Relaxed structures: P2/c Lu2WO6(100) on I41/amd TiO2(112)

1 cell of Lu2WO6(100) on 2 of TiO2(112), with [010] along [1-10]; the film is strained by +2.8% and −1.7% in the plane and −0.2% along its normal. The learned potential PET-MAD placed the film on the substrate, for up to three pairs of terminations. DFT then relaxed up to 6 Å on each side of the interface, with the rest of the substrate held and the rest of the film rigid, and the same atoms of each slab alone.

The interface (24 Lu, 136 O, 32 Ti and 12 W atoms), relaxed in r2SCAN+rVV10:
204
Lattice="5.3533 0 0 0 10.9188 0 0 0 56" pbc="T T F"
O 5.276 2.22 7.581
O 4.09 4.95 7.582
O 5.276 7.679 7.581
O 4.09 10.409 7.582
Ti 4.228 1.005 8.568
Ti 5.136 3.733 8.567
Ti 4.228 6.464 8.568
Ti 5.136 9.193 8.567
O 0.067 0.151 9.561
O 3.947 2.88 9.562
O 0.067 5.61 9.561
O 3.947 8.339 9.562
O 2.679 0.786 9.823
O 1.334 3.515 9.824
O 2.679 6.245 9.823
O 1.334 8.975 9.824
Ti 2.595 2.453 10.85
Ti 1.419 5.182 10.847
Ti 2.595 7.912 10.85
Ti 1.419 10.641 10.847
O 1.326 1.464 11.815
O 2.688 4.193 11.817
O 1.326 6.923 11.815
O 2.688 9.653 11.817
O 3.99 2.121 12.2
O 0.023 4.851 12.199
O 3.99 7.58 12.2
O 0.023 10.311 12.199
Ti 0 1.102 13.162
Ti 4.015 3.832 13.162
Ti 0 6.561 13.162
Ti 4.015 9.291 13.162
O 4.015 0.102 14.134
O 0 2.831 14.134
O 4.015 5.561 14.134
O 0 8.291 14.134
O 1.338 0.79 14.522
O 2.677 3.52 14.522
O 1.338 6.249 14.522
O 2.677 8.979 14.522
Ti 1.338 2.519 15.494
Ti 2.677 5.249 15.494
Ti 1.338 7.979 15.494
Ti 2.677 10.709 15.494
O 2.677 1.519 16.467
O 1.338 4.249 16.467
O 2.677 6.978 16.467
O 1.338 9.708 16.467
O 0 2.208 16.854
O 4.015 4.937 16.854
O 0 7.667 16.854
O 4.015 10.397 16.854
Ti 4.015 1.207 17.827
Ti 0 3.937 17.827
Ti 4.015 6.667 17.827
Ti 0 9.396 17.827
O 0 0.207 18.8
O 4.015 2.937 18.8
O 0 5.666 18.8
O 4.015 8.396 18.8
O 2.677 0.895 19.187
O 1.338 3.625 19.187
O 2.677 6.355 19.187
O 1.338 9.084 19.187
Ti 2.677 2.625 20.16
Ti 1.338 5.354 20.16
Ti 2.677 8.084 20.16
Ti 1.338 10.814 20.16
O 1.32 7.082 21.116
O 2.745 9.798 21.06
O 1.367 1.623 21.162
O 2.61 4.345 21.193
O 4.086 2.39 21.463
O 5.311 5.061 21.508
O 4.01 7.737 21.519
O 0.134 10.459 21.573
Ti 5.331 1.333 22.474
Ti 4.007 4.103 22.484
Ti 5.322 6.803 22.501
Ti 4.059 9.475 22.463
O 3.848 0.343 23.12
O 5.279 3.069 23.501
O 4.066 5.732 23.543
O 5.346 8.479 23.524
O 1.396 6.477 23.736
O 2.72 9.156 23.813
O 2.727 3.656 23.95
O 1.204 1.073 23.98
Ti 2.592 0.005 24.59
Ti 1.267 3.031 24.804
Ti 2.525 5.595 24.79
Ti 1.425 8.198 24.949
O 3.768 0.785 25.594
O 1.139 4.608 25.65
O 2.734 7.134 25.696
O 1.47 9.9 25.855
O 0.218 7.528 26.322
O 1.376 2.027 26.484
Lu 5.35 0.242 26.812
O 3.328 3.605 27.258
O 4.339 9.397 27.511
W 2.404 2.327 28.117
O 3.677 6.426 28.106
W 5.054 7.671 28.05
O 3.764 0.999 28.203
O 1.243 0.633 28.614
Lu 4.678 4.583 28.736
O 0.751 6.145 28.665
Lu 2.765 9.968 28.837
O 1.191 8.532 28.917
O 0.944 3.114 28.988
O 3.484 2.891 29.735
O 3.921 8.289 29.754
Lu 2.294 6.815 30.026
Lu 5.16 1.393 30.167
O 3.909 5.351 30.59
O 3.613 10.811 30.613
O 1.203 5.113 31.163
O 0.969 10.578 31.162
Lu 2.759 3.666 31.641
Lu 4.752 9.068 31.602
O 1.25 2.057 31.668
O 0.925 7.508 31.654
W 2.392 0.4 32.142
W 5.133 5.87 32.134
O 3.826 1.718 32.243
O 3.716 7.167 32.282
O 4.565 4.23 32.785
O 2.963 9.69 32.786
O 1.818 3.824 33.632
O 0.357 9.29 33.632
Lu 0.113 2.312 33.736
Lu 2.059 7.774 33.735
O 1.817 0.798 33.835
O 0.357 6.254 33.836
O 4.563 0.393 34.683
O 2.962 5.853 34.682
O 3.852 2.975 35.224
O 3.675 8.436 35.222
W 2.381 4.233 35.341
W 5.145 9.691 35.342
Lu 2.776 0.986 35.85
O 1.277 2.586 35.806
O 0.898 8.043 35.804
Lu 4.75 6.444 35.851
O 0.909 4.94 36.277
O 1.264 10.401 36.277
O 3.541 4.734 36.92
O 3.985 10.193 36.923
Lu 5.16 3.256 37.328
Lu 2.367 8.716 37.328
O 3.541 1.78 37.736
O 3.988 7.24 37.736
O 0.911 1.571 38.383
O 1.265 7.029 38.381
Lu 4.749 0.069 38.808
O 1.281 3.926 38.846
Lu 2.777 5.527 38.805
O 0.894 9.387 38.848
W 2.382 2.28 39.314
W 5.146 7.739 39.315
O 3.857 3.538 39.432
O 3.67 8.993 39.434
O 2.963 0.66 39.975
O 4.565 6.119 39.974
O 0.357 0.26 40.821
O 1.818 5.713 40.821
Lu 0.113 4.201 40.925
Lu 2.059 9.662 40.924
O 1.817 2.687 41.024
O 0.357 8.143 41.025
O 4.563 2.282 41.872
O 2.962 7.742 41.871
O 3.852 4.863 42.413
O 3.675 10.325 42.411
W 5.145 0.661 42.531
W 2.381 6.122 42.53
O 1.264 4.492 43.025
O 0.919 9.909 43.01
Lu 2.793 2.925 43.084
Lu 4.753 8.325 43.065
O 1.222 1.395 43.47
O 0.983 6.892 43.505
O 3.959 1.128 44.109
O 3.608 6.663 44.114
Lu 2.385 10.558 44.457
Lu 5.223 5.159 44.654
O 3.643 3.674 44.889
O 4.092 9.179 45.033
Lu 4.737 2.084 45.844
O 0.969 3.467 45.807
O 1.338 8.922 45.866
O 1.075 0.575 46.047
O 1.408 5.911 46.031
Lu 2.944 7.389 45.996
O 3.842 5.515 46.689
O 3.901 0.082 46.827
W 2.358 4.388 46.784
W 5.255 9.621 46.798
O 3.193 2.632 47.293
O 4.363 8.279 47.492
Lu 2.208 0.828 47.718
O 0.756 10.194 48.302
O 1.746 4.51 48.374

The strained slab of P2/c Lu2WO6(100) alone (24 Lu, 72 O and 12 W atoms), relaxed in r2SCAN+rVV10:
108
Lattice="5.3533 0 0 0 10.9188 0 0 0 35.84" pbc="T T F"
O 1.103 1.679 6.97
O 0.485 8.761 7.597
Lu 5.034 10.81 7.592
O 3.021 3.63 7.737
O 3.592 9.308 8.176
W 2.059 2.284 8.36
O 3.33 0.907 8.474
O 3.485 6.546 8.612
W 4.791 7.888 8.865
O 0.531 6.288 9.085
O 0.762 0.475 9.221
Lu 4.436 4.612 9.252
O 0.722 3.097 9.376
Lu 2.314 9.994 9.706
O 0.694 8.585 10.142
O 3.414 2.881 10.254
O 3.598 8.275 10.449
Lu 2.079 6.719 10.546
Lu 5.048 1.523 10.808
O 3.792 5.387 11.153
O 3.62 10.838 11.172
O 1.074 5.048 11.63
O 1.024 10.592 11.754
Lu 4.819 9.031 12.129
Lu 2.713 3.664 12.165
O 1.221 2.062 12.267
O 0.967 7.415 12.337
W 5.096 5.857 12.748
W 2.418 0.395 12.759
O 3.816 1.74 12.833
O 3.759 7.171 12.92
O 4.564 4.219 13.376
O 2.962 9.678 13.378
O 1.817 3.812 14.224
O 0.356 9.278 14.224
Lu 0.112 2.301 14.328
Lu 2.058 7.763 14.327
O 1.816 0.787 14.427
O 0.357 6.243 14.427
O 4.562 0.382 15.274
O 2.961 5.842 15.274
O 3.852 2.963 15.816
O 3.674 8.425 15.814
W 2.38 4.222 15.933
W 5.144 9.68 15.934
Lu 2.775 0.975 16.441
O 1.276 2.574 16.397
Lu 4.75 6.432 16.442
O 0.897 8.031 16.395
O 0.908 4.928 16.869
O 1.263 10.389 16.868
O 3.541 4.723 17.511
O 3.985 10.181 17.514
Lu 5.159 3.245 17.919
Lu 2.366 8.704 17.92
O 3.54 1.769 18.327
O 3.987 7.228 18.327
O 0.91 1.56 18.974
O 1.264 7.018 18.973
Lu 4.748 0.057 19.4
O 1.28 3.915 19.438
Lu 2.776 5.516 19.397
O 0.893 9.376 19.439
W 2.381 2.269 19.906
W 5.146 7.728 19.906
O 3.856 3.527 20.023
O 3.669 8.982 20.026
O 2.962 0.648 20.567
O 4.564 6.107 20.565
O 0.356 0.248 21.413
O 1.817 5.701 21.413
Lu 0.112 4.189 21.517
Lu 2.058 9.651 21.516
O 1.816 2.675 21.616
O 0.357 8.131 21.616
O 4.562 2.27 22.463
O 2.961 7.731 22.463
O 3.852 4.852 23.005
O 3.674 10.313 23.003
W 5.144 0.65 23.123
W 2.38 6.11 23.122
O 1.263 4.48 23.617
O 0.918 9.898 23.601
Lu 2.792 2.914 23.675
Lu 4.752 8.313 23.656
O 1.221 1.383 24.061
O 0.982 6.881 24.097
O 3.958 1.116 24.701
O 3.608 6.651 24.705
Lu 2.384 10.546 25.049
Lu 5.222 5.147 25.245
O 3.642 3.662 25.481
O 4.091 9.167 25.625
Lu 4.737 2.072 26.436
O 0.969 3.456 26.398
O 1.337 8.911 26.458
O 1.074 0.564 26.638
O 1.407 5.9 26.622
Lu 2.943 7.378 26.587
O 3.841 5.503 27.281
O 3.901 0.07 27.418
W 2.357 4.377 27.375
W 5.254 9.609 27.39
O 3.192 2.621 27.885
O 4.362 8.268 28.083
Lu 2.207 0.817 28.309
O 0.755 10.182 28.893
O 1.746 4.499 28.965

The interface (24 Lu, 136 O, 32 Ti and 12 W atoms), relaxed in r2SCAN+rVV10:
204
Lattice="5.3533 0 0 0 10.9188 0 0 0 56" pbc="T T F"
O 5.276 2.22 7.362
O 4.09 4.95 7.363
O 5.276 7.679 7.362
O 4.09 10.409 7.363
Ti 4.228 1.005 8.349
Ti 5.136 3.733 8.348
Ti 4.228 6.464 8.349
Ti 5.136 9.193 8.348
O 0.067 0.151 9.342
O 3.947 2.88 9.343
O 0.067 5.61 9.342
O 3.947 8.339 9.343
O 2.679 0.786 9.604
O 1.334 3.515 9.605
O 2.679 6.245 9.604
O 1.334 8.975 9.605
Ti 2.595 2.453 10.631
Ti 1.419 5.182 10.628
Ti 2.595 7.912 10.631
Ti 1.419 10.641 10.628
O 1.326 1.464 11.596
O 2.688 4.193 11.598
O 1.326 6.923 11.596
O 2.688 9.653 11.598
O 3.99 2.121 11.981
O 0.023 4.851 11.98
O 3.99 7.58 11.981
O 0.023 10.311 11.98
Ti 0 1.102 12.942
Ti 4.015 3.832 12.942
Ti 0 6.561 12.942
Ti 4.015 9.291 12.942
O 4.015 0.102 13.915
O 0 2.831 13.915
O 4.015 5.561 13.915
O 0 8.291 13.915
O 1.338 0.79 14.302
O 2.677 3.52 14.302
O 1.338 6.249 14.302
O 2.677 8.979 14.302
Ti 1.338 2.519 15.275
Ti 2.677 5.249 15.275
Ti 1.338 7.979 15.275
Ti 2.677 10.709 15.275
O 2.677 1.519 16.248
O 1.338 4.249 16.248
O 2.677 6.978 16.248
O 1.338 9.708 16.248
O 0 2.208 16.635
O 4.015 4.937 16.635
O 0 7.667 16.635
O 4.015 10.397 16.635
Ti 4.015 1.207 17.608
Ti 0 3.937 17.608
Ti 4.015 6.667 17.608
Ti 0 9.396 17.608
O 0 0.207 18.581
O 4.015 2.937 18.581
O 0 5.666 18.581
O 4.015 8.396 18.581
O 2.677 0.895 18.968
O 1.338 3.625 18.968
O 2.677 6.355 18.968
O 1.338 9.084 18.968
Ti 2.677 2.625 19.941
Ti 1.338 5.354 19.941
Ti 2.677 8.084 19.941
Ti 1.338 10.814 19.941
O 2.732 4.363 20.836
O 1.32 1.631 20.935
O 2.739 9.801 20.853
O 1.378 7.076 20.971
O 3.989 2.278 21.312
O 0.025 5.029 21.329
O 4.058 7.718 21.299
O 0.047 10.484 21.312
Ti 0 6.687 22.245
Ti 4.151 9.428 22.246
Ti 5.285 1.347 22.25
Ti 3.863 3.983 22.377
O 4.04 0.214 23.251
O 4.025 5.678 23.33
O 5.182 2.946 23.435
O 2.439 3.711 23.398
O 5.332 8.445 23.352
O 2.636 9.127 23.409
O 1.208 0.933 23.641
O 1.212 6.342 23.714
Ti 2.536 0.063 24.419
Ti 2.597 5.545 24.54
Ti 1.594 8.262 24.551
Ti 1.226 2.657 24.803
O 2.828 1.66 25.313
O 2.802 7.138 25.436
O 1.651 9.794 25.568
O 2.12 4.179 25.74
O 0.247 2.22 26.291
O 4.817 4.829 26.701
Lu 3.593 2.99 26.831
O 1.279 6.521 27.612
O 2.7 1.008 27.731
W 0.417 5.079 28.179
O 1.829 3.744 28.3
O 1.776 9.232 28.397
W 3.093 10.458 28.718
Lu 0.815 1.887 28.806
O 4.604 3.277 28.816
O 4.202 8.902 28.887
Lu 2.758 7.248 28.981
O 4.39 5.813 29.227
O 4.752 0.327 29.316
O 1.678 5.614 30.008
O 2.082 0.09 30.133
Lu 3.207 4.095 30.333
Lu 0.36 9.508 30.377
O 1.587 2.583 30.781
O 2.009 8.106 30.828
O 4.637 7.845 31.431
O 4.315 2.402 31.476
Lu 0.846 6.338 31.84
O 4.674 4.776 31.906
O 4.311 10.238 31.921
Lu 2.815 0.95 31.978
W 0.432 3.13 32.375
W 3.189 8.585 32.402
O 1.892 4.396 32.496
O 1.753 9.878 32.544
O 1.024 1.493 33.048
O 2.626 6.952 33.046
O 3.771 1.093 33.894
O 5.232 6.546 33.894
Lu 3.527 5.034 33.998
Lu 0.12 10.495 33.997
O 5.231 3.52 34.097
O 3.772 8.976 34.098
O 2.624 3.115 34.944
O 1.023 8.575 34.944
O 1.736 0.239 35.484
O 1.913 5.696 35.486
W 3.206 1.494 35.604
W 0.442 6.955 35.603
Lu 0.837 3.708 36.111
O 4.691 5.307 36.067
Lu 2.811 9.165 36.112
O 4.312 10.764 36.065
O 4.678 2.204 36.539
O 4.324 7.661 36.539
O 2.046 1.996 37.184
O 1.602 7.456 37.181
Lu 0.428 0.519 37.59
Lu 3.221 5.978 37.59
O 1.602 4.502 37.997
O 2.049 9.961 37.997
O 4.325 4.293 38.645
O 4.679 9.751 38.643
O 4.308 1.19 39.11
Lu 2.81 2.79 39.07
O 4.695 6.648 39.108
Lu 0.838 8.249 39.067
W 0.443 5.002 39.576
W 3.207 10.461 39.576
O 1.731 0.796 39.696
O 1.918 6.26 39.694
O 1.024 3.381 40.237
O 2.626 8.841 40.235
O 3.771 2.981 41.083
O 5.232 8.434 41.083
Lu 0.12 1.465 41.186
Lu 3.527 6.923 41.187
O 5.231 5.409 41.286
O 3.772 10.864 41.287
O 2.624 5.004 42.133
O 1.023 10.464 42.133
O 1.736 2.127 42.673
O 1.913 7.585 42.675
W 3.206 3.383 42.793
W 0.442 8.843 42.792
O 4.319 1.714 43.285
Lu 0.841 5.573 43.27
O 4.689 7.224 43.258
Lu 2.798 0.16 43.354
O 4.681 4.097 43.671
O 4.4 9.604 43.831
O 2.058 3.886 44.377
O 1.625 9.328 44.378
Lu 0.444 2.406 44.779
Lu 3.306 7.933 44.87
O 1.975 0.917 45.232
O 1.69 6.37 45.155
O 4.46 6.155 45.695
O 4.535 0.623 46.071
Lu 0.854 10.165 46.228
O 4.431 3.181 46.289
Lu 2.924 4.721 46.442
W 0.59 6.965 46.543
O 4.788 8.472 46.511
O 1.912 8.239 46.794
O 1.845 2.817 47.043
W 3.17 1.435 47.066
O 2.194 0.099 47.717
O 0.985 5.661 47.71
Lu 5.278 3.65 48.176
O 3.711 4.835 48.317
O 4.096 1.822 48.545

The strained slab of P2/c Lu2WO6(100) alone (24 Lu, 72 O and 12 W atoms), relaxed in r2SCAN+rVV10:
108
Lattice="5.3533 0 0 0 10.9188 0 0 0 35.84" pbc="T T F"
O 4.98 4.464 7.05
Lu 3.552 2.832 7.602
O 4.595 0.856 7.781
O 1.417 6.481 7.803
O 2.216 1.192 8.009
O 2.31 9.382 8.156
O 1.818 3.717 8.529
W 0.5 5.134 8.495
W 3.341 10.734 8.804
Lu 2.876 7.496 9.215
O 4.429 9.111 9.24
O 4.564 3.305 9.319
Lu 0.693 1.73 9.379
O 4.374 5.916 9.352
O 1.599 5.614 10.243
O 1.983 0.048 10.253
O 4.463 0.499 10.252
Lu 3.197 4.196 10.766
Lu 0.361 9.602 10.857
O 1.651 2.615 11.143
O 2.029 8.128 11.072
O 4.619 7.838 11.727
O 4.314 2.504 11.916
Lu 2.911 0.894 12.129
Lu 0.85 6.372 12.143
O 4.691 4.857 12.225
O 4.366 10.194 12.397
W 0.483 3.131 12.735
W 3.209 8.585 12.739
O 1.911 4.47 12.807
O 1.779 9.885 12.823
O 1.05 1.503 13.373
O 2.652 6.962 13.371
O 3.797 1.103 14.219
O 5.258 6.556 14.219
Lu 3.553 5.044 14.323
Lu 0.146 10.505 14.322
O 5.257 3.53 14.422
O 3.797 8.986 14.423
O 2.65 3.125 15.269
O 1.049 8.585 15.269
O 1.762 0.249 15.809
O 1.939 5.706 15.811
W 3.232 1.504 15.929
W 0.468 6.965 15.928
Lu 0.863 3.718 16.436
O 4.717 5.317 16.392
Lu 2.837 9.175 16.437
O 4.338 10.774 16.39
O 4.704 2.213 16.864
O 4.349 7.671 16.864
O 2.072 2.006 17.509
O 1.628 7.466 17.506
Lu 0.454 0.529 17.915
Lu 3.247 5.988 17.915
O 1.628 4.512 18.322
O 2.075 9.971 18.322
O 4.351 4.303 18.97
O 4.705 9.761 18.968
O 4.334 1.2 19.435
Lu 2.836 2.8 19.395
O 4.721 6.658 19.433
Lu 0.864 8.259 19.392
W 0.469 5.012 19.901
W 3.233 10.471 19.901
O 1.756 0.806 20.021
O 1.943 6.269 20.018
O 1.05 3.391 20.562
O 2.652 8.85 20.56
O 3.797 2.991 21.408
O 5.258 8.444 21.408
Lu 0.146 1.475 21.511
Lu 3.553 6.932 21.512
O 5.257 5.418 21.611
O 3.797 10.874 21.612
O 2.65 5.013 22.458
O 1.049 10.474 22.458
O 1.762 2.137 22.998
O 1.939 7.595 23
W 3.232 3.393 23.118
W 0.468 8.853 23.117
O 4.345 1.724 23.61
Lu 0.866 5.583 23.595
O 4.714 7.234 23.583
Lu 2.824 0.17 23.679
O 4.707 4.107 23.996
O 4.426 9.614 24.156
O 2.084 3.896 24.702
O 1.651 9.338 24.703
Lu 0.47 2.416 25.104
Lu 3.332 7.943 25.195
O 1.716 6.38 25.48
O 2.001 0.927 25.557
O 4.486 6.165 26.02
O 4.56 0.633 26.396
O 4.457 3.191 26.614
Lu 0.879 10.175 26.553
Lu 2.95 4.731 26.767
O 4.814 8.482 26.836
W 0.616 6.975 26.868
O 1.938 8.249 27.119
W 3.196 1.445 27.391
O 1.871 2.827 27.368
O 2.22 0.109 28.042
O 1.011 5.671 28.035
Lu 5.304 3.66 28.501
O 3.737 4.845 28.642
O 4.122 1.832 28.87
